Relaxed surfaces of Sb3Ac2S2 (Cmcm)

Miller indices refer to the conventional cell with roughly a = 4.3 Å, b = 42.6 Å, c = 4.3 Å. A slab's termination, or an adsorbate's site, needn't be the most stable one. Unless it was free, the lattice is the bulk crystal's, which may come from another functional.

A (010) slab (4 Ac, 4 S and 6 Sb atoms), relaxed in r2SCAN with the first 6 atoms held:
14
Lattice="4.2084 0 0 0 4.2584 0 0 0 35.983" pbc="T T F"
S 0 1.065 14.448
Ac 2.104 3.194 15.11
Sb 2.104 1.065 17.994
Sb 0 3.194 17.989
Ac 0 1.065 20.873
S 2.104 3.194 21.535
Sb 0 3.194 8.032
Sb 2.104 1.065 8.634
Ac 0 1.065 11.407
S 2.104 3.194 12.058
S 0 1.065 23.925
Ac 2.104 3.194 24.576
Sb 0 3.194 27.349
Sb 2.104 1.065 27.951
